Relaxed surfaces of CsAs2Zr8Ga2Si4 (Cmmm)

Miller indices refer to the conventional cell with roughly a = 3.8 Å, b = 48.6 Å, c = 3.8 Å. A slab's termination, or an adsorbate's site, needn't be the most stable one. Unless it was free, the lattice is the bulk crystal's, which may come from another functional.

A (010) slab (4 As, 2 Cs, 4 Ga, 8 Si and 16 Zr atoms), relaxed in r2SCAN:
34
Lattice="5.3341 0 0 -0.0029 5.3341 0 0 0 40.7239" pbc="T T F"
Cs 5.334 0.001 8.379
As 2.667 0 10.994
As -0.002 2.667 10.994
Zr 0 0 11.839
Zr 2.666 2.667 11.758
Zr 2.667 0 13.837
Zr -0.002 2.667 13.837
Ga 2.665 2.667 14.524
Ga 0 0 14.556
Si 3.996 1.337 16.136
Si 1.335 3.997 16.137
Zr 1.332 1.333 16.84
Zr 3.999 4.001 16.84
Zr 4 1.334 18.91
Zr 1.331 4.001 18.911
Si 1.333 1.334 19.585
Si 3.998 4.001 19.585
Si 2.667 0 21.139
Si -0.001 2.667 21.139
Zr 0 0 21.814
Zr 2.666 2.667 21.813
Zr 2.668 0.001 23.884
Zr 5.332 2.666 23.884
Si 2.662 2.671 24.587
Si 0.001 5.33 24.588
Ga 4 1.333 26.168
Ga 1.331 4 26.2
Zr 1.333 1.333 26.887
Zr 3.999 4.001 26.887
Zr 4 1.333 28.885
Zr 1.331 4.001 28.965
As 1.333 1.333 29.73
As 3.998 4 29.73
Cs 4 1.333 32.345

A (010) slab with Cs beyond the crystal's formula (2 As, 2 Cs, 2 Ga, 4 Si and 8 Zr atoms), relaxed in r2SCAN:
18
Lattice="3.7728 0 0 0 3.7708 0 0 0 40.7239" pbc="T T F"
Cs 0 0 8.347
As 1.886 1.885 10.947
Zr 0 0 11.835
Zr 1.886 1.885 13.818
Ga 0 0 14.56
Si 1.886 0 16.139
Zr 0 1.885 16.844
Zr 1.886 0 18.91
Si 0 1.885 19.588
Si 1.886 1.885 21.136
Zr 0 0 21.814
Zr 1.886 1.885 23.88
Si 0 0 24.585
Ga 1.886 0 26.164
Zr 0 1.885 26.906
Zr 1.886 0 28.889
As 0 1.885 29.777
Cs 1.886 0 32.377
